Relaxed structures from a DFT study of Re on Cu's site at the top of the slip by 1/2[1-10] on (110) in Cu (Fm-3m)

They can include metastable forms and reference structures, such as a clean host or a free molecule. Learned potentials proposed many of the starting structures, and made any amorphous part.

A guest at one site (Cu135Re), relaxed in r2SCAN with the slip held:
136
Lattice="5.0568 -7.1514 0 5.0568 7.1514 0 0 -1.7878 21.5596" pbc="T T T"
Cu 3.793 -5.364 0.714
Cu 6.321 -5.364 0.714
Cu 1.264 -1.788 0.711
Cu 3.792 -1.789 0.711
Cu 6.321 -1.789 0.711
Cu 8.849 -1.788 0.711
Cu 3.793 1.789 0.707
Cu 6.321 1.789 0.707
Cu 5.057 -7.152 1.969
Cu 2.528 -3.576 1.973
Cu 5.057 -3.576 1.971
Cu 7.585 -3.576 1.973
Cu 2.527 0.001 1.971
Cu 5.057 0 1.972
Cu 7.586 0.001 1.971
Cu 5.057 3.577 1.97
Cu 3.793 -5.364 3.237
Cu 6.321 -5.364 3.237
Cu 1.265 -1.787 3.235
Cu 3.793 -1.786 3.233
Cu 6.321 -1.786 3.233
Cu 8.849 -1.787 3.235
Cu 3.794 1.786 3.231
Cu 6.319 1.786 3.231
Cu 5.057 -7.151 4.492
Cu 2.528 -3.575 4.492
Cu 5.057 -3.574 4.491
Cu 7.586 -3.575 4.492
Cu 2.528 0 4.493
Cu 5.057 -0.002 4.496
Cu 7.586 0 4.493
Cu 5.057 3.575 4.488
Cu 3.796 -5.366 5.759
Cu 6.317 -5.366 5.759
Cu 1.261 -1.784 5.758
Cu 3.79 -1.79 5.76
Cu 6.323 -1.79 5.76
Cu 8.853 -1.784 5.758
Cu 3.792 1.789 5.755
Cu 6.321 1.789 5.755
Cu 5.057 -7.148 7.029
Cu 2.529 -3.577 7
Cu 5.057 -3.578 7
Cu 7.584 -3.577 7
Cu 2.534 0.001 6.998
Cu 5.057 -0.001 7.009
Cu 7.58 0.001 6.998
Cu 5.057 3.577 6.995
Cu 3.786 -5.36 8.322
Cu 6.328 -5.36 8.322
Cu 1.269 -1.789 8.313
Cu 3.798 -1.798 8.309
Cu 6.315 -1.798 8.309
Cu 8.844 -1.789 8.313
Cu 3.799 1.797 8.305
Cu 6.315 1.797 8.305
Cu 2.526 -3.574 9.474
Cu 5.057 -3.574 9.463
Cu 7.588 -3.574 9.474
Cu 2.573 -0.001 9.454
Cu 5.057 0 9.466
Cu 7.54 -0.001 9.454
Cu 5.057 3.576 9.455
Re 5.057 -7.155 9.626
Cu 2.483 -1.781 10.963
Cu 5.057 -1.786 10.965
Cu 7.631 -1.781 10.963
Cu 2.484 1.782 10.959
Cu 5.057 1.79 10.959
Cu 7.63 1.782 10.959
Cu 5.057 -5.239 11.073
Cu 5.057 5.231 11.074
Cu 1.234 -0.001 12.131
Cu 3.782 0.001 12.117
Cu 6.332 0.001 12.117
Cu 8.879 -0.001 12.131
Cu 3.772 -3.518 12.172
Cu 6.341 -3.518 12.172
Cu 3.769 3.518 12.172
Cu 6.345 3.518 12.172
Cu 2.513 -1.772 13.449
Cu 5.057 -1.764 13.448
Cu 7.6 -1.772 13.449
Cu 2.512 1.771 13.448
Cu 5.057 1.765 13.443
Cu 7.601 1.771 13.448
Cu 5.057 -5.343 13.479
Cu 5.057 5.343 13.48
Cu 3.792 -3.565 14.703
Cu 6.322 -3.565 14.703
Cu 1.257 0.001 14.705
Cu 3.787 0.001 14.69
Cu 6.327 0.001 14.69
Cu 8.857 0.001 14.705
Cu 3.791 3.564 14.702
Cu 6.323 3.564 14.702
Cu 5.057 -5.36 15.975
Cu 2.525 -1.787 15.962
Cu 5.057 -1.78 15.965
Cu 7.589 -1.787 15.962
Cu 2.524 1.787 15.963
Cu 5.057 1.78 15.961
Cu 7.59 1.787 15.963
Cu 5.057 5.36 15.973
Cu 3.792 -3.571 17.225
Cu 6.321 -3.571 17.225
Cu 1.265 0 17.231
Cu 3.789 -0.001 17.22
Cu 6.325 -0.001 17.22
Cu 8.848 0 17.231
Cu 3.793 3.572 17.223
Cu 6.321 3.572 17.223
Cu 5.057 -5.363 18.486
Cu 2.526 -1.789 18.486
Cu 5.057 -1.786 18.488
Cu 7.588 -1.789 18.486
Cu 2.527 1.789 18.486
Cu 5.057 1.786 18.482
Cu 7.586 1.789 18.486
Cu 5.057 5.363 18.485
Cu 3.793 -3.575 19.748
Cu 6.32 -3.575 19.748
Cu 3.792 0 19.743
Cu 6.321 0 19.743
Cu 3.793 3.575 19.748
Cu 6.321 3.575 19.748
Cu 1.263 0 19.753
Cu 8.851 0 19.753
Cu 5.057 -5.363 21.009
Cu 2.529 -1.788 21.008
Cu 5.057 -1.788 21.012
Cu 7.585 -1.788 21.008
Cu 2.528 1.788 21.009
Cu 5.057 1.788 21.007
Cu 7.586 1.788 21.009
Cu 5.057 5.363 21.007

A guest at one site (Cu135Re), relaxed in r2SCAN with the slip held:
136
Lattice="5.0568 -7.1514 0 5.0568 7.1514 0 0 -1.7878 21.5596" pbc="T T T"
Cu 3.793 -5.363 0.711
Cu 6.321 -5.364 0.704
Cu 1.264 -1.787 0.709
Cu 3.792 -1.789 0.71
Cu 6.321 -1.788 0.708
Cu 8.85 -1.789 0.71
Cu 3.792 1.788 0.711
Cu 6.321 1.787 0.712
Cu 5.056 -7.151 1.973
Cu 2.527 -3.578 1.972
Cu 5.057 -3.576 1.973
Cu 7.585 -3.576 1.973
Cu 2.529 0.001 1.973
Cu 5.057 0.002 1.973
Cu 7.585 0.002 1.973
Cu 5.058 3.573 1.972
Cu 3.795 -5.363 3.241
Cu 6.321 -5.364 3.227
Cu 1.264 -1.787 3.233
Cu 3.792 -1.787 3.231
Cu 6.321 -1.788 3.235
Cu 8.85 -1.787 3.231
Cu 3.791 1.788 3.241
Cu 6.321 1.786 3.24
Cu 5.06 -7.148 4.495
Cu 2.529 -3.575 4.493
Cu 5.06 -3.578 4.495
Cu 7.582 -3.578 4.495
Cu 2.526 0.004 4.495
Cu 5.055 -0.001 4.497
Cu 7.587 -0.001 4.497
Cu 5.056 3.576 4.493
Cu 3.792 -1.789 5.747
Cu 8.849 -1.789 5.747
Cu 3.785 -5.364 5.769
Cu 6.321 -5.362 5.766
Cu 1.264 -1.791 5.758
Cu 6.321 -1.784 5.762
Cu 3.8 1.788 5.769
Cu 6.321 1.787 5.765
Cu 5.048 -7.155 7.012
Cu 2.525 -3.576 7.007
Cu 5.047 -3.571 7.014
Cu 7.594 -3.571 7.014
Cu 2.537 -0.004 7.012
Cu 5.06 -0.001 7.012
Cu 7.582 -0.001 7.012
Cu 5.06 3.575 7.007
Cu 1.264 -1.779 8.305
Cu 3.793 -1.788 8.289
Cu 6.321 -1.797 8.312
Cu 8.848 -1.788 8.289
Cu 6.321 1.789 8.316
Cu 3.774 -5.363 8.357
Re 6.321 -5.364 8.375
Cu 3.812 1.788 8.357
Cu 5.01 -7.211 9.51
Cu 2.507 -3.558 9.472
Cu 5.01 -3.518 9.514
Cu 7.632 -3.518 9.514
Cu 2.575 -0.06 9.51
Cu 5.078 -0.015 9.477
Cu 7.564 -0.015 9.477
Cu 5.078 3.593 9.472
Cu 5.077 -5.367 10.944
Cu 2.508 1.785 10.944
Cu 2.537 -1.822 11.018
Cu 5.05 -1.753 11.019
Cu 7.592 -1.753 11.019
Cu 5.046 1.79 10.962
Cu 7.596 1.79 10.962
Cu 5.048 5.33 11.018
Cu 3.805 -3.591 12.147
Cu 6.321 -3.571 12.123
Cu 1.264 -0.008 12.129
Cu 3.782 0.015 12.149
Cu 8.86 0.015 12.149
Cu 3.78 3.561 12.147
Cu 6.321 3.556 12.148
Cu 6.321 0.023 12.151
Cu 5.064 -5.363 13.438
Cu 2.521 1.788 13.438
Cu 5.052 1.789 13.444
Cu 7.59 1.789 13.444
Cu 2.526 -1.79 13.458
Cu 5.061 -1.787 13.459
Cu 7.581 -1.787 13.459
Cu 5.059 5.361 13.458
Cu 3.795 -3.578 14.694
Cu 6.321 -3.579 14.691
Cu 1.264 0.003 14.691
Cu 3.791 0.002 14.693
Cu 6.321 0.006 14.7
Cu 8.851 0.002 14.693
Cu 3.79 3.574 14.694
Cu 6.321 3.57 14.696
Cu 5.055 -5.364 15.96
Cu 2.529 -1.789 15.962
Cu 5.057 -1.786 15.963
Cu 7.585 -1.786 15.963
Cu 2.531 1.788 15.96
Cu 5.055 1.787 15.96
Cu 7.587 1.787 15.96
Cu 5.056 5.363 15.962
Cu 3.793 -3.575 17.221
Cu 6.321 -3.578 17.214
Cu 1.264 0.002 17.213
Cu 3.791 -0.001 17.22
Cu 6.321 0 17.225
Cu 8.851 -0.001 17.22
Cu 3.792 3.577 17.221
Cu 6.321 3.575 17.219
Cu 5.058 -5.363 18.484
Cu 2.528 -1.787 18.483
Cu 5.058 -1.789 18.484
Cu 7.584 -1.789 18.484
Cu 2.527 1.788 18.484
Cu 5.057 1.788 18.481
Cu 7.585 1.788 18.481
Cu 5.057 5.364 18.483
Cu 3.792 -3.576 19.745
Cu 6.321 -3.576 19.744
Cu 1.264 0.001 19.74
Cu 3.792 0 19.744
Cu 8.849 0 19.744
Cu 3.793 3.575 19.745
Cu 6.321 3.576 19.744
Cu 6.321 -0.001 19.751
Cu 5.057 -5.364 21.009
Cu 2.528 -1.788 21.008
Cu 5.056 -1.788 21.008
Cu 7.586 -1.788 21.008
Cu 2.528 1.788 21.009
Cu 5.057 1.789 21.006
Cu 7.585 1.789 21.006
Cu 5.057 5.364 21.008

A guest at one site (Cu135Re), relaxed in r2SCAN with the slip held:
136
Lattice="5.0568 -7.1514 0 5.0568 7.1514 0 0 -1.7878 21.5596" pbc="T T T"
Cu 3.792 -5.362 0.706
Cu 6.322 -5.362 0.706
Cu 1.265 -1.788 0.705
Cu 3.793 -1.785 0.71
Cu 6.321 -1.785 0.71
Cu 8.848 -1.788 0.705
Cu 3.794 1.784 0.707
Cu 6.319 1.784 0.707
Cu 5.057 -7.151 1.948
Cu 2.527 -3.575 1.968
Cu 5.057 -3.573 1.969
Cu 7.586 -3.575 1.968
Cu 2.528 0 1.974
Cu 5.057 -0.002 1.98
Cu 7.586 0 1.974
Cu 5.057 3.574 1.967
Cu 3.796 -5.364 3.226
Cu 6.318 -5.364 3.226
Cu 1.261 -1.786 3.226
Cu 3.79 -1.79 3.24
Cu 6.323 -1.79 3.24
Cu 8.852 -1.786 3.226
Cu 3.792 1.789 3.235
Cu 6.322 1.789 3.235
Cu 5.057 -7.148 4.468
Cu 2.528 -3.577 4.486
Cu 5.057 -3.571 4.494
Cu 7.586 -3.577 4.486
Cu 2.536 0 4.496
Cu 5.057 -0.001 4.507
Cu 7.578 0 4.496
Cu 5.057 3.571 4.491
Cu 3.777 -5.345 5.757
Cu 6.337 -5.345 5.757
Cu 1.28 -1.805 5.754
Cu 3.799 -1.798 5.773
Cu 6.314 -1.798 5.773
Cu 8.834 -1.805 5.754
Cu 3.799 1.796 5.768
Cu 6.314 1.796 5.768
Re 5.057 -7.151 7.032
Cu 2.528 -3.576 7.026
Cu 5.057 -3.587 7.021
Cu 7.585 -3.576 7.026
Cu 2.552 0.001 7.018
Cu 5.057 0 7.018
Cu 7.561 0.001 7.018
Cu 5.057 3.587 7.016
Cu 1.278 -1.797 8.347
Cu 3.797 -1.796 8.331
Cu 6.317 -1.796 8.331
Cu 8.835 -1.797 8.347
Cu 3.797 1.797 8.327
Cu 6.317 1.797 8.327
Cu 3.78 -5.356 8.353
Cu 6.333 -5.356 8.353
Cu 2.528 -3.575 9.509
Cu 5.057 -3.57 9.49
Cu 7.585 -3.575 9.509
Cu 2.552 0 9.494
Cu 5.057 0.001 9.479
Cu 7.561 0 9.494
Cu 5.057 3.572 9.485
Cu 5.057 -7.156 9.553
Cu 5.057 -5.344 10.99
Cu 2.525 -1.785 10.989
Cu 5.057 -1.783 10.98
Cu 7.588 -1.785 10.989
Cu 2.525 1.785 10.988
Cu 5.057 1.786 10.976
Cu 7.589 1.785 10.988
Cu 5.057 5.34 10.994
Cu 3.794 -3.572 12.143
Cu 6.32 -3.572 12.143
Cu 1.254 0 12.14
Cu 3.79 0.001 12.132
Cu 6.323 0.001 12.132
Cu 8.86 0 12.14
Cu 3.792 3.57 12.144
Cu 6.322 3.57 12.144
Cu 2.527 -1.786 13.446
Cu 5.057 -1.783 13.448
Cu 7.587 -1.786 13.446
Cu 2.526 1.786 13.446
Cu 5.057 1.783 13.444
Cu 7.588 1.786 13.446
Cu 5.057 -5.363 13.453
Cu 5.057 5.363 13.452
Cu 3.792 -3.573 14.692
Cu 6.321 -3.573 14.692
Cu 1.266 0 14.696
Cu 3.791 0 14.688
Cu 6.323 0 14.688
Cu 8.847 0 14.696
Cu 3.792 3.574 14.691
Cu 6.321 3.574 14.691
Cu 5.057 -5.364 15.957
Cu 2.528 -1.789 15.959
Cu 5.057 -1.788 15.96
Cu 7.586 -1.789 15.959
Cu 2.528 1.789 15.96
Cu 5.057 1.787 15.954
Cu 7.585 1.789 15.96
Cu 5.057 5.364 15.955
Cu 3.794 -3.576 17.218
Cu 6.32 -3.576 17.218
Cu 1.263 0.001 17.221
Cu 3.792 0 17.213
Cu 6.321 0 17.213
Cu 8.85 0.001 17.221
Cu 3.793 3.576 17.217
Cu 6.32 3.576 17.217
Cu 5.057 -5.363 18.481
Cu 2.529 -1.788 18.479
Cu 5.057 -1.788 18.485
Cu 7.585 -1.788 18.479
Cu 2.529 1.788 18.481
Cu 5.057 1.787 18.478
Cu 7.585 1.788 18.481
Cu 5.057 5.364 18.474
Cu 3.791 -3.576 19.744
Cu 6.322 -3.576 19.744
Cu 1.264 0 19.744
Cu 3.792 0 19.74
Cu 6.322 0 19.74
Cu 8.85 0 19.744
Cu 3.793 3.575 19.742
Cu 6.32 3.575 19.742
Cu 5.057 -5.362 21.004
Cu 2.527 -1.787 21.005
Cu 5.057 -1.788 21.007
Cu 7.587 -1.787 21.005
Cu 2.529 1.787 21.006
Cu 5.057 1.786 21.003
Cu 7.585 1.787 21.006
Cu 5.057 5.363 20.995

A guest at one site (Cu135Re), relaxed in r2SCAN with the slip held:
136
Lattice="5.0568 -7.1514 0 5.0568 7.1514 0 0 -1.7878 21.5596" pbc="T T T"
Cu 3.767 -5.363 0.714
Re 6.321 -5.364 0.715
Cu 1.264 -1.784 0.713
Cu 3.793 -1.788 0.715
Cu 6.321 -1.791 0.716
Cu 8.849 -1.788 0.715
Cu 3.818 1.788 0.714
Cu 6.321 1.788 0.714
Cu 5.041 -7.171 1.996
Cu 2.522 -3.569 1.981
Cu 5.042 -3.557 1.997
Cu 7.6 -3.557 1.997
Cu 2.544 -0.02 1.996
Cu 5.063 -0.005 1.985
Cu 7.579 -0.005 1.985
Cu 5.063 3.582 1.981
Cu 6.321 1.789 3.244
Cu 3.786 -5.363 3.253
Cu 6.321 -5.366 3.278
Cu 1.264 -1.794 3.255
Cu 3.793 -1.787 3.264
Cu 6.321 -1.783 3.257
Cu 8.849 -1.787 3.264
Cu 3.799 1.788 3.253
Cu 5.059 -7.152 4.522
Cu 2.53 -3.574 4.51
Cu 5.059 -3.576 4.521
Cu 7.583 -3.576 4.521
Cu 2.526 0 4.522
Cu 5.056 -0.001 4.513
Cu 7.586 -0.001 4.513
Cu 5.055 3.577 4.51
Cu 3.793 -5.364 5.779
Cu 6.321 -5.364 5.801
Cu 1.264 -1.79 5.784
Cu 3.793 -1.788 5.785
Cu 6.321 -1.786 5.785
Cu 8.849 -1.788 5.785
Cu 3.792 1.788 5.779
Cu 6.321 1.789 5.774
Cu 5.056 -7.152 7.028
Cu 2.528 -3.578 7.025
Cu 5.055 -3.575 7.028
Cu 7.587 -3.575 7.028
Cu 2.529 -0.001 7.028
Cu 5.058 0.003 7.027
Cu 7.584 0.003 7.027
Cu 5.057 3.573 7.025
Cu 3.792 -5.364 8.334
Cu 6.321 -5.364 8.343
Cu 1.264 -1.788 8.337
Cu 3.793 -1.787 8.334
Cu 6.321 -1.788 8.337
Cu 8.848 -1.787 8.334
Cu 3.793 1.787 8.334
Cu 6.321 1.788 8.333
Cu 5.056 -7.151 9.488
Cu 2.53 -3.574 9.487
Cu 5.056 -3.576 9.489
Cu 7.586 -3.576 9.489
Cu 2.529 0 9.488
Cu 5.056 -0.001 9.49
Cu 7.586 -0.001 9.49
Cu 5.055 3.577 9.487
Cu 5.059 -5.364 10.978
Cu 2.527 -1.787 10.976
Cu 5.059 -1.789 10.975
Cu 7.583 -1.789 10.975
Cu 2.526 1.788 10.978
Cu 5.056 1.788 10.971
Cu 7.586 1.788 10.971
Cu 5.058 5.364 10.976
Cu 3.792 -3.575 12.128
Cu 6.321 -3.576 12.131
Cu 1.264 0 12.126
Cu 3.793 0 12.128
Cu 6.321 0 12.133
Cu 8.849 0 12.128
Cu 3.793 3.576 12.128
Cu 6.321 3.575 12.128
Cu 5.057 -5.364 13.438
Cu 2.528 -1.788 13.437
Cu 5.056 -1.788 13.438
Cu 7.586 -1.788 13.438
Cu 2.528 1.787 13.438
Cu 5.056 1.789 13.435
Cu 7.586 1.789 13.435
Cu 5.057 5.363 13.437
Cu 3.792 -3.576 14.682
Cu 6.321 -3.575 14.68
Cu 1.264 0 14.675
Cu 3.791 0 14.681
Cu 6.321 0 14.683
Cu 8.851 0 14.681
Cu 3.793 3.575 14.682
Cu 6.321 3.575 14.68
Cu 5.056 -5.362 15.948
Cu 2.53 -1.789 15.948
Cu 5.058 -1.785 15.95
Cu 7.584 -1.785 15.95
Cu 2.529 1.789 15.948
Cu 5.059 1.785 15.948
Cu 7.583 1.785 15.948
Cu 5.055 5.363 15.948
Cu 3.792 -3.575 17.205
Cu 6.321 -3.574 17.206
Cu 1.264 0 17.19
Cu 3.792 0 17.211
Cu 6.321 -0.001 17.216
Cu 8.85 0 17.211
Cu 3.793 3.576 17.205
Cu 6.321 3.574 17.205
Cu 5.059 -5.364 18.465
Cu 2.526 -1.787 18.466
Cu 5.055 -1.789 18.476
Cu 7.587 -1.789 18.476
Cu 2.526 1.788 18.465
Cu 5.056 1.789 18.473
Cu 7.586 1.789 18.473
Cu 5.059 5.364 18.466
Cu 3.793 -3.576 19.726
Cu 6.321 -3.57 19.734
Cu 1.264 0.003 19.712
Cu 3.799 0 19.737
Cu 6.321 -0.001 19.746
Cu 8.843 0 19.737
Cu 3.793 3.575 19.726
Cu 6.321 3.571 19.733
Cu 5.042 -5.344 20.994
Cu 2.543 -1.806 20.992
Cu 5.063 -1.795 21.008
Cu 7.579 -1.795 21.008
Cu 2.544 1.808 20.994
Cu 5.063 1.793 21.004
Cu 7.579 1.793 21.004
Cu 5.042 5.345 20.992

A guest at one site (Cu135Re), relaxed in r2SCAN with the slip held:
136
Lattice="5.0568 -7.1514 0 5.0568 7.1514 0 0 -1.7878 21.5596" pbc="T T T"
Cu 3.778 -5.384 0.731
Cu 6.336 -5.384 0.731
Cu 1.258 -1.781 0.717
Cu 3.778 -1.769 0.732
Cu 6.336 -1.769 0.732
Cu 8.855 -1.781 0.717
Cu 3.798 1.783 0.72
Cu 6.315 1.783 0.72
Cu 5.057 -7.157 1.99
Cu 2.523 -3.575 1.988
Cu 5.057 -3.578 2.013
Cu 7.591 -3.575 1.988
Cu 2.529 0.001 1.999
Cu 5.057 0.005 1.992
Cu 7.585 0.001 1.999
Cu 5.057 3.576 1.979
Cu 1.266 -1.787 3.25
Cu 8.848 -1.787 3.25
Cu 3.795 -5.363 3.261
Cu 6.318 -5.363 3.261
Cu 3.795 -1.789 3.26
Cu 6.319 -1.789 3.26
Cu 3.792 1.787 3.253
Cu 6.322 1.787 3.253
Cu 5.057 -7.153 4.515
Cu 2.529 -3.576 4.511
Cu 5.057 -3.576 4.531
Cu 7.584 -3.576 4.511
Cu 2.529 -0.001 4.516
Cu 5.057 0.001 4.516
Cu 7.585 -0.001 4.516
Cu 5.057 3.577 4.505
Cu 3.792 -5.364 5.782
Cu 6.322 -5.364 5.782
Cu 1.264 -1.79 5.78
Cu 3.791 -1.787 5.782
Cu 6.322 -1.787 5.782
Cu 8.85 -1.79 5.78
Cu 3.794 1.791 5.781
Cu 6.319 1.791 5.781
Cu 5.057 -7.152 7.027
Cu 2.53 -3.576 7.026
Cu 5.057 -3.575 7.033
Cu 7.584 -3.576 7.026
Cu 2.529 0 7.025
Cu 5.057 0 7.027
Cu 7.585 0 7.025
Cu 5.057 3.575 7.023
Cu 3.793 -5.363 8.333
Cu 6.32 -5.363 8.333
Cu 1.265 -1.788 8.332
Cu 3.793 -1.787 8.334
Cu 6.32 -1.787 8.334
Cu 8.848 -1.788 8.332
Cu 3.792 1.787 8.334
Cu 6.322 1.787 8.334
Cu 5.057 -7.152 9.487
Cu 2.528 -3.575 9.488
Cu 5.057 -3.575 9.492
Cu 7.586 -3.575 9.488
Cu 2.528 0 9.486
Cu 5.057 0.001 9.489
Cu 7.585 0 9.486
Cu 5.057 3.575 9.483
Cu 5.057 -5.364 10.968
Cu 2.528 -1.787 10.974
Cu 5.057 -1.787 10.974
Cu 7.585 -1.787 10.974
Cu 2.529 1.787 10.972
Cu 5.057 1.789 10.977
Cu 7.585 1.787 10.972
Cu 5.057 5.362 10.971
Cu 3.793 -3.576 12.127
Cu 6.32 -3.576 12.127
Cu 1.263 0 12.126
Cu 3.792 0 12.128
Cu 6.322 0 12.128
Cu 8.85 0 12.126
Cu 3.792 3.576 12.126
Cu 6.322 3.576 12.126
Cu 5.057 -5.364 13.427
Cu 2.528 -1.788 13.435
Cu 5.057 -1.787 13.433
Cu 7.586 -1.788 13.435
Cu 2.527 1.788 13.434
Cu 5.057 1.788 13.437
Cu 7.586 1.788 13.434
Cu 5.057 5.363 13.433
Cu 3.792 -3.575 14.678
Cu 6.322 -3.575 14.678
Cu 1.265 0 14.678
Cu 3.793 0.003 14.68
Cu 6.32 0.003 14.68
Cu 8.848 0 14.678
Cu 3.794 3.573 14.679
Cu 6.319 3.573 14.679
Cu 5.057 -5.364 15.929
Cu 2.528 -1.787 15.944
Cu 5.057 -1.786 15.945
Cu 7.586 -1.787 15.944
Cu 2.528 1.788 15.949
Cu 7.586 1.788 15.949
Cu 5.057 5.362 15.944
Cu 5.057 1.786 15.955
Cu 3.795 -3.576 17.2
Cu 6.318 -3.576 17.2
Cu 1.262 0.001 17.2
Cu 3.791 -0.001 17.211
Cu 6.323 -0.001 17.211
Cu 8.852 0.001 17.2
Cu 3.792 3.576 17.207
Cu 6.322 3.576 17.207
Cu 5.057 -5.361 18.447
Cu 2.528 -1.789 18.461
Cu 5.057 -1.782 18.47
Cu 7.586 -1.789 18.461
Cu 2.534 1.788 18.472
Cu 5.057 1.787 18.481
Cu 7.58 1.788 18.472
Cu 5.057 5.358 18.468
Cu 3.778 -3.555 19.729
Cu 6.336 -3.555 19.729
Cu 1.279 -0.019 19.728
Cu 3.799 -0.007 19.743
Cu 6.315 -0.007 19.743
Cu 8.835 -0.019 19.728
Cu 3.798 3.581 19.74
Cu 6.315 3.581 19.74
Re 5.057 -5.364 21.01
Cu 2.528 -1.788 21.01
Cu 5.057 -1.791 21.012
Cu 7.585 -1.788 21.01
Cu 2.553 1.788 21.01
Cu 5.057 1.788 21.01
Cu 7.561 1.788 21.01
Cu 5.057 5.366 21.008
